Relaxed structures: Fm-3m TaN(100) on Fm-3m Ca(100)

8 cells of TaN(100) on 5 of Ca(100), with [010] along [01-3]; the film is strained by +0.1% and +0.1% in the plane and +0.3% along its normal. The learned potential PET-MAD placed the film on the substrate, for up to three pairs of terminations. DFT then relaxed up to 6 Å on each side of the interface, with the rest of the substrate held and the rest of the film rigid, and the same atoms of each slab alone.

The strained slab of Fm-3m TaN(100) alone (48 N and 48 Ta atoms), relaxed in r2SCAN+rVV10:
96
Lattice="3.928 7.8559 0 -7.8559 3.928 0 0 0 25.6" pbc="T T F"
N 0.441 1.48 7.052
N -3.487 3.445 7.052
N -0.519 4.416 7.054
N 2.405 5.409 7.052
N -4.448 6.38 7.054
N -1.523 7.373 7.052
N 1.444 8.344 7.054
N -2.483 10.308 7.054
Ta -1.523 2.464 7.443
Ta -5.451 4.43 7.443
Ta 0.44 6.394 7.443
Ta -3.487 8.356 7.443
Ta 1.45 3.434 7.454
Ta -2.476 5.396 7.454
Ta 3.416 7.36 7.454
Ta -0.513 9.326 7.454
Ta 0.497 1.441 9.361
Ta -3.431 3.405 9.361
Ta -0.639 4.442 9.359
Ta 2.461 5.369 9.361
Ta -4.567 6.406 9.359
Ta -1.467 7.333 9.361
Ta 1.325 8.37 9.359
Ta -2.603 10.334 9.359
N -1.472 2.409 9.569
N 1.341 3.478 9.576
N -5.399 4.373 9.569
N -2.587 5.441 9.576
N 0.492 6.337 9.569
N 3.305 7.406 9.576
N -3.435 8.301 9.569
N -0.623 9.369 9.576
N 0.526 1.473 11.564
N -3.402 3.437 11.564
N -0.563 4.425 11.582
N 2.49 5.401 11.564
N -4.491 6.389 11.582
N -1.438 7.365 11.564
N 1.401 8.353 11.582
N -2.527 10.317 11.582
Ta -1.441 2.407 11.841
Ta 1.415 3.491 11.824
Ta -5.369 4.372 11.841
Ta -2.513 5.455 11.824
Ta 0.523 6.335 11.841
Ta 3.379 7.419 11.824
Ta -3.405 8.3 11.841
Ta -0.549 9.383 11.824
Ta 0.209 1.42 13.803
Ta -3.719 3.384 13.803
Ta -0.773 4.366 13.803
Ta 2.173 5.348 13.803
Ta -4.701 6.33 13.803
Ta -1.755 7.312 13.803
Ta 1.191 8.294 13.803
Ta -2.737 10.258 13.803
N -1.764 2.401 14.01
N 1.182 3.383 14.01
N -5.692 4.365 14.01
N -2.746 5.347 14.01
N 0.2 6.329 14.01
N 3.146 7.311 14.01
N -3.728 8.293 14.01
N -0.782 9.275 14.01
N 0.266 1.439 16.016
N -3.662 3.403 16.016
N -0.716 4.385 16.016
N 2.23 5.367 16.016
N -4.644 6.349 16.016
N -1.698 7.331 16.016
N 1.248 8.313 16.016
N -2.68 10.277 16.016
Ta -1.696 2.418 16.267
Ta 1.25 3.4 16.267
Ta -5.624 4.382 16.267
Ta -2.678 5.364 16.267
Ta 0.268 6.346 16.267
Ta 3.214 7.328 16.267
Ta -3.66 8.31 16.267
Ta -0.714 9.292 16.267
Ta 0.232 1.411 18.191
Ta -3.696 3.375 18.191
Ta -0.75 4.357 18.191
Ta 2.196 5.339 18.191
Ta -4.678 6.321 18.191
Ta -1.732 7.303 18.191
Ta 1.214 8.285 18.191
Ta -2.714 10.249 18.191
N -1.732 2.395 18.551
N 1.214 3.377 18.551
N -5.659 4.359 18.551
N -2.714 5.341 18.551
N 0.232 6.323 18.551
N 3.178 7.305 18.551
N -3.696 8.287 18.551
N -0.75 9.269 18.551
